Relaxed point defects in Hg2Ba9Te9 (I4/mmm)

Each is one defect in a periodic cell, named by the atoms that it adds and removes. Nearby atoms may have rearranged, and its site needn't be the most stable one. Unless it was free, the lattice is the bulk crystal's, which may come from another functional.

One Te vacancy (Ba45Hg10Te44, net moment 0.1 μB), relaxed in r2SCAN+rVV10:
99
Lattice="-4.9433 -9.8866 0 -9.8866 4.9433 0 22.2448 7.4149 -33.7307" pbc="T T T"
Ba 7.415 2.472 -33.716
Ba 9.885 0.001 -30.215
Ba 14.831 -0.001 -30.215
Te 7.415 2.472 -30.207
Te 12.359 2.471 -30.227
Te 17.302 2.472 -30.227
Ba 9.886 4.942 -30.215
Ba 14.83 4.943 -30.228
Te 12.357 7.414 -30.227
Te 17.301 7.416 -30.227
Ba 9.887 9.888 -30.215
Ba 12.358 -2.47 -26.711
Te 4.944 0.002 -26.715
Te 9.885 0.001 -26.715
Ba 7.415 2.472 -26.676
Ba 12.358 2.47 -26.711
Te 4.945 4.943 -26.715
Te 9.886 4.941 -26.715
Te 14.83 4.943 -26.736
Ba 7.417 7.415 -26.711
Ba 12.356 7.415 -26.711
Te 7.413 -2.474 -23.207
Ba 4.95 0.006 -23.199
Ba 9.88 0.007 -23.199
Te 2.469 2.474 -23.207
Te 12.361 2.469 -23.207
Ba 4.949 4.937 -23.199
Ba 9.88 4.937 -23.199
Ba 14.83 4.943 -23.233
Te 7.417 7.417 -23.207
Te 7.415 2.472 -23.132
Te 0 0 -19.769
Ba 2.462 -2.476 -19.728
Ba 7.424 -2.467 -19.728
Te 4.949 -0.004 -19.722
Te 9.891 0.006 -19.722
Ba 2.476 2.462 -19.728
Te 4.939 4.937 -19.722
Te 9.881 4.948 -19.722
Ba 2.467 7.424 -19.728
Ba 7.415 2.472 -19.559
Hg 4.943 -2.472 -16.959
Hg 2.472 4.943 -16.959
Hg -0.001 -2.448 -16.908
Hg -2.448 0.001 -16.908
Hg 2.448 -0.001 -16.908
Hg 0.001 2.448 -16.908
Hg 7.423 -0.103 -16.788
Hg 4.841 2.464 -16.788
Hg 9.989 2.479 -16.788
Hg 7.407 5.046 -16.788
Ba 5.033 -4.837 -14.134
Ba 4.853 -0.106 -14.134
Ba 0 0 -14.052
Ba 0.106 4.853 -14.134
Ba 4.837 5.033 -14.134
Te 2.444 -2.515 -13.888
Te -2.515 -2.444 -13.888
Te 2.515 2.444 -13.888
Te -2.444 2.515 -13.888
Te 0.022 -4.966 -10.594
Te -4.966 -0.022 -10.594
Te 4.966 0.022 -10.594
Te -0.022 4.966 -10.594
Ba -2.467 -2.472 -10.493
Ba 2.472 -2.467 -10.493
Te 0 0 -10.521
Ba -2.472 2.467 -10.493
Ba 2.467 2.472 -10.493
Ba -7.415 -2.472 -10.45
Ba -4.939 -4.95 -7.032
Ba -0.004 -4.937 -7.032
Te -7.415 -2.472 -7.03
Te -2.474 -2.474 -6.998
Te 2.474 -2.474 -6.998
Ba -4.937 0.004 -7.032
Ba 0 0 -7.011
Te -2.474 2.474 -6.998
Te 2.474 2.474 -6.998
Ba -4.95 4.939 -7.032
Ba -2.472 -7.414 -3.497
Te -9.885 -4.941 -3.522
Te -4.945 -4.942 -3.522
Ba -7.415 -2.472 -3.507
Ba -2.471 -2.472 -3.497
Te -9.884 -0.001 -3.522
Te -4.945 -0.002 -3.522
Te 0 0 -3.503
Ba -7.414 2.472 -3.497
Ba -2.472 2.471 -3.497
Te -7.415 -7.415 0.002
Ba -9.887 -4.943 0.001
Ba -4.943 -4.943 0.001
Te -12.358 -2.471 0.002
Te -7.415 -2.472 -0.011
Te -2.472 -2.472 0.002
Ba -9.887 0 0.001
Ba -4.943 0 0.001
Te -7.415 2.472 0.002
